Relaxed structures from a DFT study of Al on Ga's site next to Al on Zn's site in InGaZnO4 (P2/m); Ga and Zn ordered in rows

They can include metastable forms, forms that only their symmetry keeps from distorting, and reference structures, such as a clean host or a free molecule. Many lattices were held, and may come from another functional. Learned potentials proposed many of the starting structures, and made any amorphous part.

A supercell with the defect (2 Al, 23 Ga, 24 In, 96 O and 23 Zn atoms, charge +1), relaxed in r2SCAN:
168
Lattice="-6.6269 -7.6318 8.5523 -6.6422 7.5823 -8.6074 -3.3892 -9.5682 -8.6349" pbc="T T T"
O -9.94 -1.851 -14.908
Ga -8.364 -2.905 -14.737
O -13.321 -5.808 -12.855
O -6.71 -5.785 -12.799
O -8.352 -2.932 -12.791
O -10.011 -0.074 -12.846
O -8.311 2.814 -12.794
O -9.998 -5.783 -12.69
O -11.648 -2.927 -12.704
In -11.671 -4.844 -11.699
In -8.358 -4.83 -11.662
In -10.008 -1.974 -11.687
In -8.344 0.877 -11.711
In -6.686 -1.972 -11.65
O -11.719 -6.757 -10.672
O -8.369 -1.027 -10.667
O -6.695 -3.897 -10.639
O -8.357 -6.732 -10.539
O -10.023 -3.886 -10.541
Zn -11.685 -6.738 -8.695
Zn -5.009 -6.721 -8.66
Zn -6.671 -3.876 -8.655
Zn -8.339 -1.013 -8.683
Ga -13.368 -9.602 -8.624
Ga -6.706 -9.58 -8.605
Ga -8.36 -6.729 -8.596
Ga -10.023 -3.878 -8.598
Ga -11.67 -1.041 -8.608
Ga -5.029 -1.014 -8.58
Ga -6.682 1.845 -8.604
Ga -8.315 4.707 -8.595
O -13.431 -7.695 -8.377
O -6.725 -7.688 -8.405
O -8.4 -4.841 -8.392
O -10.049 -1.997 -8.407
O -6.706 3.728 -8.409
O -9.976 -7.651 -8.312
O -11.655 -4.789 -8.278
O -6.636 -1.937 -8.29
O -8.284 0.921 -8.297
O -4.924 -4.772 -8.229
O -13.384 -9.606 -6.488
O -6.717 -9.591 -6.476
O -8.373 -6.747 -6.465
O -10.057 -3.895 -6.453
O -11.702 -1.067 -6.463
O -9.959 -9.553 -6.371
O -11.619 -6.709 -6.372
O -5.039 -1.022 -6.442
O -6.69 1.84 -6.444
O -8.326 4.712 -6.449
O -4.897 -6.703 -6.309
O -15.089 -6.642 -6.291
O -13.416 -3.945 -6.32
O -3.266 -3.947 -6.285
O -6.585 -3.835 -6.34
O -8.267 -0.974 -6.341
O -9.914 1.879 -6.343
O -4.939 4.777 -6.309
Ga -8.332 -10.516 -6.193
Ga -9.989 -7.667 -6.169
Ga -11.664 -4.829 -6.169
Zn -11.675 -10.535 -6.105
Zn -5 -10.493 -6.081
Zn -13.344 -7.672 -6.102
Zn -6.653 -7.651 -6.075
Al -3.336 -7.618 -6.119
Zn -8.326 -4.805 -6.073
Ga -4.967 -4.814 -6.122
Zn -9.977 -1.953 -6.065
Ga -6.651 -1.944 -6.134
Ga -8.296 0.914 -6.142
Zn -3.344 -1.947 -6.046
Zn -4.994 0.918 -6.032
Zn -6.637 3.771 -6.038
O -10.005 -13.388 -4.156
O -8.341 -10.511 -4.248
O -9.995 -7.665 -4.227
O -11.664 -4.813 -4.237
O -5.013 -4.799 -4.19
O -13.299 -1.978 -4.234
O -6.657 -1.941 -4.194
O -8.294 0.911 -4.195
O -11.641 -10.532 -4.12
O -13.282 -7.687 -4.121
O -6.658 -7.646 -4.094
O -8.305 -4.789 -4.095
O -9.952 -1.928 -4.086
O -3.319 -1.912 -4.066
O -11.598 0.909 -4.106
O -4.963 0.939 -4.054
In -8.343 -12.432 -3.206
In -11.671 -12.457 -3.139
In -9.995 -9.573 -3.127
In -6.681 -9.565 -3.099
In -11.65 -6.729 -3.097
In -8.33 -6.711 -3.081
In -5.008 -6.709 -3.08
In -13.298 -3.873 -3.103
In -9.982 -3.854 -3.092
In -6.665 -3.844 -3.068
In -3.35 -3.831 -3.08
In -11.627 -1 -3.081
In -8.309 -0.989 -3.061
In -4.994 -0.978 -3.052
In -9.946 1.858 -3.106
In -1.676 -0.966 -3.041
In -6.637 1.874 -3.042
In -3.32 1.887 -3.027
O -11.667 -14.363 -2.09
O -6.734 -11.502 -2.103
O -8.359 -8.643 -2.074
O -10.012 -5.772 -2.088
O -3.344 -5.747 -2.086
O -11.657 -2.916 -2.085
O -5.017 -2.899 -2.054
O -8.362 -14.314 -2.016
O -9.968 -11.508 -2.007
O -11.633 -8.647 -1.971
O -13.326 -5.775 -2.009
O -6.659 -5.754 -1.951
O -6.667 -0.044 -2.042
O -5.025 -8.615 -1.946
O -8.317 -2.894 -1.945
O -1.683 -2.892 -1.944
O -9.968 -0.016 -1.933
O -3.32 -0.018 -1.913
Zn -6.697 -11.484 -0.154
Ga -8.361 -14.331 -0.132
Ga -9.984 -11.498 -0.116
Zn -8.333 -8.625 -0.092
Zn -9.989 -5.757 -0.101
Zn -3.34 -5.741 -0.097
Zn -11.633 -2.897 -0.1
Zn -4.991 -2.878 -0.078
Zn -6.644 -0.025 -0.062
Ga -6.673 -5.76 -0.012
Ga -8.327 -2.894 -0.003
O -11.694 -6.759 0.143
O -10.037 -9.653 0.211
O -5.05 -6.735 0.19
O -6.704 -3.869 0.2
O -8.362 -1.004 0.2
O -1.691 -0.985 0.213
O -8.395 -12.478 0.31
O -6.632 -9.58 0.321
O -8.282 -6.688 0.281
O -9.933 -3.823 0.29
O -3.282 -3.804 0.312
O -11.588 -0.961 0.301
O -4.928 -0.941 0.321
O -9.904 -15.235 0.376
O -6.689 -5.777 2.136
O -8.345 -2.904 2.141
O -8.273 -8.578 2.23
O -9.918 -5.72 2.232
O -4.912 -2.84 2.274
Ga -6.674 -9.565 2.437
Ga -8.303 -6.689 2.435
Ga -9.951 -3.833 2.44
Ga -3.289 -3.812 2.438
Al -8.343 -12.444 2.528
Zn -4.982 -6.698 2.512
Zn -6.631 -3.832 2.491
O -8.307 -6.697 4.38
In -6.639 -5.736 5.473
O -6.658 -7.632 6.528
Zn -6.629 -7.602 8.51
